Relaxed structures from a DFT study of CF3 adsorbed on fluorinated monoclinic HfO2(-111), with 18.3 F per nm²

They can include metastable forms and reference structures, such as a clean host or a free molecule. Learned potentials proposed many of the starting structures, and made any amorphous part.

A slab (CF51Hf36O48, net moment 1 μB), relaxed in r2SCAN+rVV10 with the first 48 atoms held:
136
Lattice="11.8704 0 0 -4.9449 11.0328 0 0 0 28" pbc="T T F"
F 9.338 1.95 5.002
F 3.736 5.632 5
F -1.868 9.308 5
F 6.496 1.331 5.55
F 0.893 5.012 5.549
F 7.156 8.689 5.55
F 2.478 2.905 5.79
F 8.741 6.584 5.793
F 3.136 10.257 5.793
F -0.059 2.375 5.91
F 6.208 6.051 5.912
F 0.603 9.726 5.913
F 7.902 3.656 6.112
F 2.297 7.333 6.113
F -3.308 11.009 6.113
F 10.588 0.273 6.436
F 4.982 3.952 6.436
F -0.624 7.63 6.437
O 4.238 0.622 6.831
Hf 9.644 2.478 6.787
O -1.368 4.301 6.831
Hf 4.039 6.155 6.787
O 4.898 7.978 6.832
Hf -1.566 9.832 6.787
Hf 6.326 0.195 7.047
Hf 0.721 3.875 7.045
Hf 6.986 7.552 7.046
Hf 3.796 2.488 7.232
Hf -1.809 6.166 7.234
Hf 4.457 9.844 7.234
F 8.348 0.873 7.5
F 2.743 4.551 7.499
F -2.862 8.229 7.502
Hf 0.484 0.349 7.714
Hf 6.749 4.027 7.713
Hf 1.143 7.705 7.713
F 1.806 2.053 7.871
O 5.873 2.157 7.941
F 8.072 5.729 7.873
O 0.267 5.835 7.941
F 2.467 9.407 7.875
O 6.533 9.512 7.942
O -0.677 2.062 8.205
O 5.588 5.74 8.205
O -0.017 9.419 8.206
O 8.494 3.226 8.455
O 2.889 6.904 8.455
O -2.716 10.583 8.455
O 3.811 2.913 9.169
O -1.794 6.592 9.171
O 4.472 10.268 9.175
O 6.604 0.203 9.484
O 0.994 3.879 9.475
O 7.26 7.558 9.481
O 0.211 0.251 9.817
O 6.477 3.927 9.816
O 0.871 7.607 9.815
Hf 5.502 1.973 10.09
Hf -0.102 5.649 10.087
Hf 6.164 9.328 10.093
O 4.211 0.42 10.266
Hf -0.293 2.311 10.297
O -1.396 4.097 10.265
Hf 5.973 5.988 10.297
O 4.871 7.775 10.274
Hf 0.369 9.667 10.298
O 9.631 1.683 10.537
Hf 8.53 3.47 10.511
O 4.025 5.361 10.531
Hf 2.923 7.146 10.512
O -1.577 9.04 10.538
Hf -2.68 10.826 10.514
Hf 8.345 0.128 10.723
Hf 2.737 3.809 10.713
Hf -2.866 7.486 10.716
O 1.76 1.854 10.986
O 8.025 5.528 10.987
O 2.424 9.204 10.99
O 7.245 1.901 11.34
O 1.636 5.58 11.327
O -3.963 9.258 11.332
O 4.43 2.867 11.635
O -1.174 6.537 11.637
O 5.093 10.219 11.651
O -0.262 2.562 12.351
O 5.998 6.22 12.352
O 0.405 9.916 12.351
O 2.652 0.054 12.606
O 8.914 3.724 12.605
O 3.301 7.386 12.606
F 0.172 0.063 12.921
O 2.366 3.627 12.855
F 6.435 3.727 12.938
O -3.238 7.294 12.854
F 0.826 7.407 12.936
O 3.031 10.971 12.865
Hf 1.492 1.763 13.083
Hf 7.754 5.435 13.086
Hf 2.151 9.109 13.086
F 5.487 1.228 13.31
F -0.109 4.896 13.319
F 6.168 8.556 13.303
Hf 4.44 3.289 13.575
Hf -1.163 6.959 13.574
Hf 5.119 10.639 13.588
Hf 7.521 1.905 13.737
Hf 1.916 5.585 13.761
Hf -3.682 9.254 13.762
O -1.59 8.831 13.949
O 9.608 1.474 13.959
Hf -1.412 3.301 14.035
O 4.002 5.157 13.976
Hf 4.856 6.98 14.034
Hf -0.746 10.66 14.037
F 3.932 9.157 14.347
F 3.245 1.834 14.381
F -2.355 5.498 14.377
F 0.334 2.115 14.69
F 6.604 5.808 14.692
F 0.997 9.474 14.689
F 8.311 3.38 14.903
F 2.706 7.073 14.911
F -2.865 10.732 14.912
F 5.757 2.886 15.017
F 0.167 6.548 15.014
F 6.512 10.188 14.978
F 7.3 0.773 15.234
F 8.055 8.09 15.248
F 1.749 4.436 15.252
F 4.523 0.154 15.82
F -1.099 3.817 15.822
F 5.173 7.518 15.818
F 4.519 10.864 16.55
F 2.834 9.531 16.946
C 3.649 10.419 17.467
F 7.951 0.384 18.021

A slab (CF51Hf36O48, net moment 1 μB), relaxed in r2SCAN+rVV10 with the first 48 atoms held:
136
Lattice="11.8704 0 0 -4.9449 11.0328 0 0 0 28" pbc="T T F"
F 9.338 1.95 5.002
F 3.736 5.632 5
F -1.868 9.308 5
F 6.496 1.331 5.55
F 0.893 5.012 5.549
F 7.156 8.689 5.55
F 2.478 2.905 5.79
F 8.741 6.584 5.793
F 3.136 10.257 5.793
F -0.059 2.375 5.91
F 6.208 6.051 5.912
F 0.603 9.726 5.913
F 7.902 3.656 6.112
F 2.297 7.333 6.113
F -3.308 11.009 6.113
F 10.588 0.273 6.436
F 4.982 3.952 6.436
F -0.624 7.63 6.437
O 4.238 0.622 6.831
Hf 9.644 2.478 6.787
O -1.368 4.301 6.831
Hf 4.039 6.155 6.787
O 4.898 7.978 6.832
Hf -1.566 9.832 6.787
Hf 6.326 0.195 7.047
Hf 0.721 3.875 7.045
Hf 6.986 7.552 7.046
Hf 3.796 2.488 7.232
Hf -1.809 6.166 7.234
Hf 4.457 9.844 7.234
F 8.348 0.873 7.5
F 2.743 4.551 7.499
F -2.862 8.229 7.502
Hf 0.484 0.349 7.714
Hf 6.749 4.027 7.713
Hf 1.143 7.705 7.713
F 1.806 2.053 7.871
O 5.873 2.157 7.941
F 8.072 5.729 7.873
O 0.267 5.835 7.941
F 2.467 9.407 7.875
O 6.533 9.512 7.942
O -0.677 2.062 8.205
O 5.588 5.74 8.205
O -0.017 9.419 8.206
O 8.494 3.226 8.455
O 2.889 6.904 8.455
O -2.716 10.583 8.455
O 3.811 2.913 9.17
O -1.794 6.592 9.171
O 4.472 10.268 9.175
O 6.604 0.203 9.484
O 0.994 3.879 9.475
O 7.26 7.558 9.48
O 0.211 0.251 9.817
O 6.477 3.927 9.816
O 0.871 7.607 9.815
Hf 5.502 1.973 10.09
Hf -0.102 5.649 10.087
Hf 6.164 9.327 10.093
O 4.211 0.42 10.266
Hf -0.293 2.311 10.297
O -1.396 4.097 10.265
Hf 5.973 5.988 10.297
O 4.872 7.775 10.275
Hf 0.369 9.667 10.298
O 9.631 1.683 10.537
Hf 8.53 3.47 10.512
O 4.025 5.361 10.531
Hf 2.923 7.146 10.512
O -1.577 9.04 10.538
Hf -2.68 10.826 10.514
Hf 8.345 0.128 10.723
Hf 2.737 3.809 10.713
Hf -2.866 7.486 10.716
O 1.76 1.853 10.986
O 8.025 5.528 10.987
O 2.425 9.204 10.99
O 7.245 1.901 11.34
O 1.636 5.579 11.327
O -3.963 9.258 11.332
O 4.43 2.867 11.635
O -1.174 6.537 11.636
O 5.093 10.219 11.651
O -0.262 2.562 12.351
O 5.998 6.22 12.352
O 0.405 9.916 12.351
O 2.653 0.054 12.606
O 8.914 3.724 12.605
O 3.301 7.385 12.606
F 0.172 0.063 12.921
O 2.366 3.627 12.855
F 6.436 3.726 12.939
O -3.238 7.294 12.853
F 0.826 7.408 12.936
O 3.031 10.972 12.867
Hf 1.492 1.763 13.083
Hf 7.754 5.434 13.086
Hf 2.151 9.109 13.085
F 5.488 1.227 13.312
F -0.108 4.896 13.319
F 6.168 8.556 13.303
Hf 4.44 3.289 13.575
Hf -1.163 6.959 13.573
Hf 5.12 10.639 13.587
Hf 7.521 1.904 13.74
Hf 1.917 5.585 13.761
Hf -3.682 9.253 13.762
O -1.589 8.831 13.949
O 9.609 1.474 13.962
Hf -1.411 3.301 14.035
O 4.002 5.157 13.977
Hf 4.856 6.98 14.034
Hf -0.746 10.66 14.037
F 3.933 9.156 14.345
F 3.245 1.834 14.38
F -2.355 5.498 14.377
F 0.335 2.115 14.69
F 6.604 5.809 14.693
F 0.998 9.476 14.689
F 8.311 3.381 14.904
F 2.707 7.074 14.911
F -2.864 10.732 14.912
F 5.756 2.886 15.018
F 0.168 6.547 15.014
F 6.513 10.188 14.977
F 7.302 0.776 15.24
F 8.056 8.089 15.248
F 1.75 4.436 15.252
F 4.523 0.155 15.82
F -1.098 3.817 15.822
F 5.175 7.52 15.818
F 4.525 10.82 16.56
F 2.868 9.449 16.943
C 3.607 10.411 17.448
F 4.186 10.048 18.566

A slab (CF51Hf36O48, net moment 1 μB), relaxed in r2SCAN+rVV10 with the first 48 atoms held:
136
Lattice="11.8704 0 0 -4.9449 11.0328 0 0 0 28" pbc="T T F"
F 9.338 1.95 5.002
F 3.736 5.632 5
F -1.868 9.308 5
F 6.496 1.331 5.55
F 0.893 5.012 5.549
F 7.156 8.689 5.55
F 2.478 2.905 5.79
F 8.741 6.584 5.793
F 3.136 10.257 5.793
F -0.059 2.375 5.91
F 6.208 6.051 5.912
F 0.603 9.726 5.913
F 7.902 3.656 6.112
F 2.297 7.333 6.113
F -3.308 11.009 6.113
F 10.588 0.273 6.436
F 4.982 3.952 6.436
F -0.624 7.63 6.437
O 4.238 0.622 6.831
Hf 9.644 2.478 6.787
O -1.368 4.301 6.831
Hf 4.039 6.155 6.787
O 4.898 7.978 6.832
Hf -1.566 9.832 6.787
Hf 6.326 0.195 7.047
Hf 0.721 3.875 7.045
Hf 6.986 7.552 7.046
Hf 3.796 2.488 7.232
Hf -1.809 6.166 7.234
Hf 4.457 9.844 7.234
F 8.348 0.873 7.5
F 2.743 4.551 7.499
F -2.862 8.229 7.502
Hf 0.484 0.349 7.714
Hf 6.749 4.027 7.713
Hf 1.143 7.705 7.713
F 1.806 2.053 7.871
O 5.873 2.157 7.941
F 8.072 5.729 7.873
O 0.267 5.835 7.941
F 2.467 9.407 7.875
O 6.533 9.512 7.942
O -0.677 2.062 8.205
O 5.588 5.74 8.205
O -0.017 9.419 8.206
O 8.494 3.226 8.455
O 2.889 6.904 8.455
O -2.716 10.583 8.455
O 3.811 2.912 9.174
O -1.794 6.591 9.171
O 4.472 10.271 9.171
O 6.6 0.203 9.48
O 0.999 3.88 9.483
O 7.26 7.556 9.476
O 0.212 0.252 9.816
O 6.476 3.929 9.816
O 0.872 7.605 9.815
Hf 5.504 1.973 10.092
Hf -0.103 5.65 10.09
Hf 6.163 9.327 10.088
O 4.212 0.42 10.275
Hf -0.291 2.312 10.298
O -1.394 4.097 10.265
Hf 5.973 5.989 10.297
O 4.869 7.774 10.265
Hf 0.368 9.666 10.297
O 9.633 1.685 10.538
Hf 8.53 3.471 10.514
O 4.026 5.361 10.537
Hf 2.925 7.148 10.511
O -1.58 9.039 10.531
Hf -2.681 10.823 10.512
Hf 8.344 0.131 10.716
Hf 2.74 3.806 10.722
Hf -2.868 7.487 10.714
O 1.765 1.849 10.99
O 8.025 5.531 10.986
O 2.42 9.206 10.987
O 7.247 1.903 11.331
O 1.64 5.578 11.339
O -3.969 9.257 11.328
O 4.433 2.865 11.649
O -1.175 6.545 11.636
O 5.091 10.215 11.637
O -0.255 2.561 12.35
O 6.004 6.239 12.351
O 0.393 9.897 12.353
O 2.641 0.03 12.606
O 8.918 3.732 12.605
O 3.31 7.402 12.605
F 0.166 0.053 12.936
O 2.371 3.617 12.866
F 6.438 3.741 12.92
O -3.239 7.304 12.855
F 0.831 7.404 12.939
O 3.028 10.971 12.853
Hf 1.491 1.754 13.085
Hf 7.758 5.44 13.083
Hf 2.149 9.112 13.086
F 5.508 1.201 13.302
F -0.117 4.905 13.312
F 6.157 8.574 13.319
Hf 4.46 3.284 13.586
Hf -1.165 6.967 13.576
Hf 5.103 10.636 13.574
Hf 1.916 5.581 13.742
Hf 7.528 1.898 13.762
Hf -3.689 9.263 13.761
O 9.621 1.476 13.949
Hf -1.406 3.304 14.037
O 4.003 5.151 13.963
Hf 4.854 6.978 14.035
O -1.603 8.835 13.977
Hf -0.749 10.658 14.034
F 3.273 1.801 14.344
F -2.359 5.511 14.38
F 3.911 9.177 14.378
F 0.338 2.121 14.689
F 6.6 5.793 14.69
F 0.999 9.486 14.693
F 8.345 3.377 14.911
F 2.707 7.059 14.904
F -2.898 10.751 14.911
F 5.853 2.833 14.976
F 0.151 6.564 15.019
F 6.433 10.225 15.014
F 7.395 0.734 15.248
F 1.696 4.453 15.241
F 8.015 8.114 15.253
F 4.515 0.167 15.818
F -1.083 3.831 15.82
F 5.167 7.495 15.821
F 3.863 3.462 16.558
F 2.205 2.091 16.935
C 2.963 3.031 17.453
F 3.565 2.628 18.545

A slab (CF51Hf36O48, net moment 1 μB), relaxed in r2SCAN+rVV10 with the first 48 atoms held:
136
Lattice="11.8704 0 0 -4.9449 11.0328 0 0 0 28" pbc="T T F"
F 9.338 1.95 5.002
F 3.736 5.632 5
F -1.868 9.308 5
F 6.496 1.331 5.55
F 0.893 5.012 5.549
F 7.156 8.689 5.55
F 2.478 2.905 5.79
F 8.741 6.584 5.793
F 3.136 10.257 5.793
F -0.059 2.375 5.91
F 6.208 6.051 5.912
F 0.603 9.726 5.913
F 7.902 3.656 6.112
F 2.297 7.333 6.113
F -3.308 11.009 6.113
F 10.588 0.273 6.436
F 4.982 3.952 6.436
F -0.624 7.63 6.437
O 4.238 0.622 6.831
Hf 9.644 2.478 6.787
O -1.368 4.301 6.831
Hf 4.039 6.155 6.787
O 4.898 7.978 6.832
Hf -1.566 9.832 6.787
Hf 6.326 0.195 7.047
Hf 0.721 3.875 7.045
Hf 6.986 7.552 7.046
Hf 3.796 2.488 7.232
Hf -1.809 6.166 7.234
Hf 4.457 9.844 7.234
F 8.348 0.873 7.5
F 2.743 4.551 7.499
F -2.862 8.229 7.502
Hf 0.484 0.349 7.714
Hf 6.749 4.027 7.713
Hf 1.143 7.705 7.713
F 1.806 2.053 7.871
O 5.873 2.157 7.941
F 8.072 5.729 7.873
O 0.267 5.835 7.941
F 2.467 9.407 7.875
O 6.533 9.512 7.942
O -0.677 2.062 8.205
O 5.588 5.74 8.205
O -0.017 9.419 8.206
O 8.494 3.226 8.455
O 2.889 6.904 8.455
O -2.716 10.583 8.455
O 3.811 2.913 9.173
O -1.794 6.59 9.171
O 4.472 10.271 9.171
O 6.6 0.203 9.479
O 0.999 3.88 9.482
O 7.26 7.555 9.477
O 0.211 0.252 9.816
O 6.476 3.929 9.816
O 0.872 7.605 9.816
Hf 5.504 1.972 10.09
Hf -0.102 5.65 10.09
Hf 6.163 9.327 10.088
O 4.211 0.42 10.273
Hf -0.291 2.312 10.297
O -1.394 4.097 10.267
Hf 5.973 5.988 10.298
O 4.87 7.774 10.267
Hf 0.367 9.666 10.297
O 9.633 1.685 10.537
Hf 8.53 3.471 10.514
O 4.026 5.361 10.537
Hf 2.925 7.148 10.511
O -1.58 9.038 10.532
Hf -2.681 10.823 10.512
Hf 8.344 0.132 10.715
Hf 2.74 3.806 10.721
Hf -2.868 7.486 10.715
O 1.764 1.849 10.989
O 8.025 5.529 10.988
O 2.421 9.207 10.986
O 7.246 1.904 11.33
O 1.64 5.579 11.338
O -3.969 9.256 11.329
O 4.432 2.862 11.648
O -1.173 6.543 11.637
O 5.09 10.217 11.637
O -0.258 2.559 12.351
O 6.005 6.239 12.353
O 0.395 9.903 12.351
O 2.641 0.032 12.604
O 8.918 3.729 12.607
O 3.309 7.401 12.606
F 0.166 0.053 12.935
O 2.369 3.616 12.866
F 6.436 3.737 12.925
O -3.239 7.301 12.856
F 0.832 7.407 12.937
O 3.028 10.977 12.853
Hf 1.491 1.753 13.084
Hf 7.757 5.438 13.086
Hf 2.151 9.115 13.083
F 5.508 1.207 13.309
F -0.111 4.903 13.315
F 6.155 8.575 13.314
Hf 4.455 3.28 13.585
Hf -1.162 6.965 13.576
Hf 5.103 10.638 13.574
Hf 1.921 5.584 13.741
Hf 7.527 1.901 13.764
Hf -3.69 9.26 13.76
O 9.619 1.477 13.958
Hf -1.405 3.304 14.037
O 4.007 5.149 13.958
Hf 4.857 6.978 14.036
O -1.602 8.833 13.971
Hf -0.749 10.657 14.033
F 3.268 1.797 14.348
F -2.356 5.51 14.38
F 3.906 9.183 14.376
F 0.346 2.128 14.692
F 6.597 5.79 14.694
F 1.001 9.483 14.69
F 8.337 3.383 14.912
F 2.72 7.057 14.908
F -2.899 10.746 14.909
F 5.833 2.847 14.989
F 0.16 6.564 15.016
F 6.434 10.224 15.012
F 1.717 4.459 15.246
F 7.385 0.743 15.252
F 8.019 8.111 15.251
F 4.513 0.149 15.818
F -1.087 3.831 15.821
F 5.195 7.536 15.806
F 3.677 3.152 16.626
F 3.93 5.275 17.048
C 3.576 4.107 17.55
F 2.375 4.141 18.07

A slab (CF51Hf36O48, net moment 1 μB), relaxed in r2SCAN+rVV10 with the first 48 atoms held:
136
Lattice="11.8704 0 0 -4.9449 11.0328 0 0 0 28" pbc="T T F"
F 9.338 1.95 5.002
F 3.736 5.632 5
F -1.868 9.308 5
F 6.496 1.331 5.55
F 0.893 5.012 5.549
F 7.156 8.689 5.55
F 2.478 2.905 5.79
F 8.741 6.584 5.793
F 3.136 10.257 5.793
F -0.059 2.375 5.91
F 6.208 6.051 5.912
F 0.603 9.726 5.913
F 7.902 3.656 6.112
F 2.297 7.333 6.113
F -3.308 11.009 6.113
F 10.588 0.273 6.436
F 4.982 3.952 6.436
F -0.624 7.63 6.437
O 4.238 0.622 6.831
Hf 9.644 2.478 6.787
O -1.368 4.301 6.831
Hf 4.039 6.155 6.787
O 4.898 7.978 6.832
Hf -1.566 9.832 6.787
Hf 6.326 0.195 7.047
Hf 0.721 3.875 7.045
Hf 6.986 7.552 7.046
Hf 3.796 2.488 7.232
Hf -1.809 6.166 7.234
Hf 4.457 9.844 7.234
F 8.348 0.873 7.5
F 2.743 4.551 7.499
F -2.862 8.229 7.502
Hf 0.484 0.349 7.714
Hf 6.749 4.027 7.713
Hf 1.143 7.705 7.713
F 1.806 2.053 7.871
O 5.873 2.157 7.941
F 8.072 5.729 7.873
O 0.267 5.835 7.941
F 2.467 9.407 7.875
O 6.533 9.512 7.942
O -0.677 2.062 8.205
O 5.588 5.74 8.205
O -0.017 9.419 8.206
O 8.494 3.226 8.455
O 2.889 6.904 8.455
O -2.716 10.583 8.455
O 3.805 2.912 9.169
O -1.798 6.575 9.174
O 4.466 10.266 9.167
O 6.588 0.192 9.486
O 0.998 3.861 9.478
O 7.267 7.559 9.491
O 0.225 0.248 9.808
O 6.47 3.942 9.809
O 0.874 7.606 9.824
Hf 5.5 1.97 10.083
Hf -0.084 5.635 10.08
Hf 6.141 9.346 10.099
O 4.202 0.413 10.287
Hf -0.307 2.297 10.291
O -1.38 4.09 10.292
Hf 5.974 5.993 10.312
O 4.871 7.778 10.289
Hf 0.381 9.655 10.339
O 9.611 1.698 10.485
Hf 8.521 3.476 10.506
Hf 2.926 7.153 10.53
Hf -2.671 10.82 10.495
O 4.038 5.358 10.562
O -1.593 9.027 10.555
Hf 8.336 0.145 10.711
Hf 2.74 3.799 10.721
Hf -2.867 7.454 10.707
O 1.759 1.834 11.007
O 8.021 5.521 11.014
O 2.459 9.2 11.001
O 7.23 1.937 11.299
O 1.643 5.562 11.325
O -3.995 9.252 11.378
O 4.417 2.85 11.63
O -1.153 6.519 11.623
O 5.153 10.333 11.609
O -0.315 2.412 12.367
O 6.054 6.312 12.382
O 0.421 9.933 12.361
O 8.922 3.709 12.6
O 3.314 7.33 12.643
O -2.384 10.994 12.628
O 7.904 0.042 12.826
O 2.339 3.584 12.868
F 6.396 3.759 12.924
O -3.201 7.264 12.865
F 0.868 7.398 12.94
Hf 1.443 1.713 13.089
Hf 7.766 5.403 13.134
Hf 2.229 9.121 13.138
F 5.464 1.233 13.32
F -0.09 4.83 13.312
F -4.837 10.978 13.433
F 6.061 8.717 13.531
Hf 4.401 3.246 13.571
Hf -1.102 6.915 13.551
Hf -3.545 9.243 13.585
Hf 4.874 10.538 13.574
Hf 7.486 1.938 13.771
Hf 1.944 5.569 13.765
O -1.529 8.783 13.933
O 9.531 1.474 14.043
Hf -1.435 3.247 14.043
O 4.029 5.124 13.95
Hf 4.87 6.951 14.04
Hf -0.711 10.636 14.088
F 3.22 1.765 14.36
F -2.317 5.5 14.388
F 0.375 2.215 14.722
F 6.614 5.829 14.733
F 0.963 9.479 14.72
F 3.614 9.432 14.762
F 8.202 3.524 14.855
F 2.759 7.029 14.942
F 5.719 2.898 15.024
F 0.224 6.484 15
F -2.788 10.63 14.954
F 7.883 8.341 15.203
F 7.278 0.833 15.286
F 1.827 4.433 15.278
F 5.911 10.479 15.701
F 4.565 0.199 15.847
F 5.16 7.607 15.801
F -1.229 3.716 15.864
C 5.633 10.665 17.069
F 10.711 0.912 17.296
F 4.417 10.263 17.284
F 6.508 9.962 17.722

A slab (CF51Hf36O48, net moment 1 μB), relaxed in r2SCAN+rVV10 with the first 48 atoms held:
136
Lattice="11.8704 0 0 -4.9449 11.0328 0 0 0 28" pbc="T T F"
F 9.338 1.95 5.002
F 3.736 5.632 5
F -1.868 9.308 5
F 6.496 1.331 5.55
F 0.893 5.012 5.549
F 7.156 8.689 5.55
F 2.478 2.905 5.79
F 8.741 6.584 5.793
F 3.136 10.257 5.793
F -0.059 2.375 5.91
F 6.208 6.051 5.912
F 0.603 9.726 5.913
F 7.902 3.656 6.112
F 2.297 7.333 6.113
F -3.308 11.009 6.113
F 10.588 0.273 6.436
F 4.982 3.952 6.436
F -0.624 7.63 6.437
O 4.238 0.622 6.831
Hf 9.644 2.478 6.787
O -1.368 4.301 6.831
Hf 4.039 6.155 6.787
O 4.898 7.978 6.832
Hf -1.566 9.832 6.787
Hf 6.326 0.195 7.047
Hf 0.721 3.875 7.045
Hf 6.986 7.552 7.046
Hf 3.796 2.488 7.232
Hf -1.809 6.166 7.234
Hf 4.457 9.844 7.234
F 8.348 0.873 7.5
F 2.743 4.551 7.499
F -2.862 8.229 7.502
Hf 0.484 0.349 7.714
Hf 6.749 4.027 7.713
Hf 1.143 7.705 7.713
F 1.806 2.053 7.871
O 5.873 2.157 7.941
F 8.072 5.729 7.873
O 0.267 5.835 7.941
F 2.467 9.407 7.875
O 6.533 9.512 7.942
O -0.677 2.062 8.205
O 5.588 5.74 8.205
O -0.017 9.419 8.206
O 8.494 3.226 8.455
O 2.889 6.904 8.455
O -2.716 10.583 8.455
O 3.801 2.909 9.177
O -1.795 6.583 9.175
O 4.469 10.265 9.18
O 6.596 0.203 9.506
O 1.002 3.88 9.502
O 7.266 7.542 9.485
O 0.21 0.245 9.82
O 6.48 3.928 9.811
O 0.872 7.603 9.82
Hf 5.472 1.968 10.093
Hf -0.09 5.65 10.093
Hf 6.162 9.321 10.085
O 4.197 0.407 10.271
Hf -0.299 2.307 10.303
O -1.391 4.101 10.28
Hf 5.972 5.976 10.295
O 4.877 7.763 10.265
Hf 0.38 9.671 10.313
O 9.623 1.692 10.452
Hf 8.547 3.467 10.468
O 4.025 5.355 10.53
Hf 2.928 7.151 10.514
Hf -2.684 10.808 10.516
O -1.572 9.025 10.553
Hf 2.757 3.795 10.748
Hf -2.864 7.474 10.723
Hf 8.363 0.118 10.769
O 1.756 1.842 10.997
O 8.04 5.503 11.012
O 2.413 9.199 11.013
O 7.204 1.913 11.328
O -3.967 9.241 11.332
O 1.642 5.578 11.36
O -1.185 6.515 11.643
O 5.088 10.197 11.642
O 4.444 2.836 11.675
O -0.308 2.494 12.374
O 6 6.179 12.355
O 0.424 9.968 12.377
O 2.635 0.02 12.611
O 8.892 3.605 12.603
O 3.341 7.406 12.581
O 2.346 3.605 12.884
O -3.249 7.272 12.878
F 0.78 7.406 12.924
F 0.175 0.027 12.953
O 2.996 10.895 13.016
Hf 1.476 1.74 13.073
F 6.413 3.7 13.118
Hf 7.737 5.398 13.092
Hf 2.142 9.051 13.134
F -0.127 4.856 13.334
F 6.185 8.545 13.313
Hf 7.738 1.918 13.399
F 5.607 1.307 13.558
Hf -1.197 6.95 13.577
Hf 5.117 10.627 13.58
Hf 4.402 3.306 13.676
Hf 1.883 5.586 13.739
Hf -3.669 9.25 13.772
O 3.942 5.213 13.934
O -1.578 8.837 13.943
Hf 4.858 6.988 14.025
Hf -0.735 10.68 14.037
Hf -1.399 3.268 14.133
O 9.673 1.421 14.188
F 3.227 1.761 14.352
F -2.359 5.429 14.351
F 3.978 9.13 14.405
F 0.381 2.178 14.72
F 6.633 5.883 14.696
F 0.999 9.509 14.733
F 2.554 7.198 14.812
F 8.286 3.323 14.879
F -2.883 10.718 14.933
F 0.101 6.534 15.026
F 6.454 10.178 15.02
F 1.749 4.484 15.27
F 8.071 8.108 15.277
F 5.275 3.18 15.37
F 7.308 0.811 15.543
F 4.516 0.14 15.848
F -1.118 3.812 15.913
F 5.012 7.345 15.873
C 7.527 0.981 16.912
F 8.817 1.165 17.07
F 6.846 2.01 17.31
F 2.191 10.912 17.488

A slab (CF51Hf36O48, net moment 1 μB), relaxed in r2SCAN+rVV10 with the first 48 atoms held:
136
Lattice="11.8704 0 0 -4.9449 11.0328 0 0 0 28" pbc="T T F"
F 9.338 1.95 5.002
F 3.736 5.632 5
F -1.868 9.308 5
F 6.496 1.331 5.55
F 0.893 5.012 5.549
F 7.156 8.689 5.55
F 2.478 2.905 5.79
F 8.741 6.584 5.793
F 3.136 10.257 5.793
F -0.059 2.375 5.91
F 6.208 6.051 5.912
F 0.603 9.726 5.913
F 7.902 3.656 6.112
F 2.297 7.333 6.113
F -3.308 11.009 6.113
F 10.588 0.273 6.436
F 4.982 3.952 6.436
F -0.624 7.63 6.437
O 4.238 0.622 6.831
Hf 9.644 2.478 6.787
O -1.368 4.301 6.831
Hf 4.039 6.155 6.787
O 4.898 7.978 6.832
Hf -1.566 9.832 6.787
Hf 6.326 0.195 7.047
Hf 0.721 3.875 7.045
Hf 6.986 7.552 7.046
Hf 3.796 2.488 7.232
Hf -1.809 6.166 7.234
Hf 4.457 9.844 7.234
F 8.348 0.873 7.5
F 2.743 4.551 7.499
F -2.862 8.229 7.502
Hf 0.484 0.349 7.714
Hf 6.749 4.027 7.713
Hf 1.143 7.705 7.713
F 1.806 2.053 7.871
O 5.873 2.157 7.941
F 8.072 5.729 7.873
O 0.267 5.835 7.941
F 2.467 9.407 7.875
O 6.533 9.512 7.942
O -0.677 2.062 8.205
O 5.588 5.74 8.205
O -0.017 9.419 8.206
O 8.494 3.226 8.455
O 2.889 6.904 8.455
O -2.716 10.583 8.455
O 3.811 2.914 9.169
O -1.794 6.59 9.175
O 4.472 10.269 9.171
O 6.6 0.201 9.476
O 0.995 3.881 9.479
O 7.263 7.557 9.483
O 0.212 0.25 9.816
O 6.477 3.93 9.815
O 0.871 7.606 9.816
Hf 5.503 1.971 10.087
Hf -0.102 5.65 10.092
Hf 6.163 9.327 10.09
O 4.21 0.419 10.267
Hf -0.293 2.311 10.296
O -1.394 4.097 10.273
Hf 5.974 5.989 10.298
O 4.871 7.775 10.268
Hf 0.368 9.666 10.297
O 9.631 1.684 10.532
Hf 8.529 3.468 10.512
O 4.028 5.362 10.537
Hf 2.925 7.148 10.513
O -1.579 9.038 10.537
Hf -2.68 10.825 10.513
Hf 8.343 0.132 10.714
Hf 2.739 3.808 10.714
Hf -2.866 7.484 10.722
O 1.76 1.851 10.986
O 8.029 5.527 10.989
O 2.421 9.207 10.987
O 7.241 1.901 11.328
O 1.641 5.581 11.331
O -3.965 9.256 11.337
O 4.431 2.861 11.636
O -1.174 6.541 11.649
O 5.091 10.222 11.636
O -0.266 2.547 12.352
O 6.008 6.237 12.351
O 0.398 9.914 12.352
O 2.652 0.049 12.607
O 8.907 3.71 12.606
O 3.31 7.404 12.607
F 0.173 0.049 12.94
O 2.368 3.619 12.852
F 6.432 3.729 12.936
O -3.235 7.294 12.866
F 0.83 7.416 12.927
O 3.027 10.98 12.855
Hf 1.491 1.758 13.084
Hf 7.756 5.431 13.084
Hf 2.152 9.117 13.083
F 5.496 1.218 13.317
F -0.099 4.885 13.308
F 6.15 8.581 13.313
Hf 4.443 3.281 13.573
Hf -1.152 6.957 13.586
Hf 5.102 10.643 13.575
Hf 7.522 1.905 13.761
Hf 1.925 5.578 13.758
Hf -3.688 9.256 13.751
O 9.609 1.478 13.973
Hf -1.409 3.301 14.034
O 4.016 5.153 13.953
Hf 4.859 6.981 14.038
O -1.599 8.826 13.966
Hf -0.75 10.654 14.037
F 3.247 1.826 14.378
F -2.341 5.478 14.352
F 3.908 9.186 14.378
F 0.34 2.127 14.691
F 6.607 5.801 14.692
F 1.001 9.478 14.69
F 8.314 3.39 14.912
F 2.735 7.056 14.913
F -2.889 10.733 14.911
F 5.774 2.868 15.013
F 0.238 6.519 14.986
F 6.421 10.239 15.018
F 1.783 4.42 15.247
F 7.967 8.128 15.244
F 7.359 0.758 15.254
F 4.52 0.162 15.815
F -1.086 3.837 15.816
F 5.177 7.507 15.822
F -1.857 6.957 16.573
F -0.389 8.494 17.043
C -1.005 7.419 17.493
F -0.162 6.491 17.869
